Relaxed crystal structures

InGaS2 (C2/c), relaxed in r2SCAN:
{"group": "C2/c", "cell": {"a": 10.306, "b": 10.3, "c": 15.54, "beta": 95.82}, "sites": [["In", "8f", 0.4382, 0.1992, 0.1045], ["In", "8f", 0.2589, 0.1118, 0.6208], ["Ga", "8f", 0.3924, 0.213, 0.834], ["Ga", "8f", 0.137, 0.0406, 0.3349], ["S", "4e", 0, 0.9096, 0.25], ["S", "4e", 0, 0.4248, 0.25], ["S", "8f", 0.2337, 0.4014, 0.0792], ["S", "8f", 0.2565, 0.1691, 0.2531], ["S", "8f", 0.4634, 0.3266, 0.5748]]}

InGaS2 (I4/mcm), relaxed in r2SCAN:
{"group": "I4/mcm", "cell": {"a": 7.853, "c": 6.092}, "sites": [["In", "4a", 0, 0, 0.25], ["Ga", "4b", 0, 0.5, 0.25], ["S", "8h", 0.1553, 0.6553, 0]]}

InGaS2 (I4/mcm), relaxed in r2SCAN:
{"group": "I4/mcm", "cell": {"a": 7.892, "c": 5.911}, "sites": [["In", "4c", 0, 0, 0], ["Ga", "4b", 0, 0.5, 0.25], ["S", "8h", 0.1561, 0.6561, 0]]}

InS (Pbca), relaxed in r2SCAN:
{"group": "Pbca", "cell": {"a": 6.46, "b": 6.126, "c": 10.58}, "sites": [["In", "8c", 0.0611, 0.0596, 0.1219], ["S", "8c", 0.0569, 0.4725, 0.1578]]}

InS (Pnnm), relaxed in PBEsol:
{"group": "Pnnm", "cell": {"a": 4.381, "b": 10.677, "c": 3.949}, "sites": [["In", "4g", 0.1199, 0.1202, 0], ["S", "4g", 0.9896, 0.3498, 0]]}
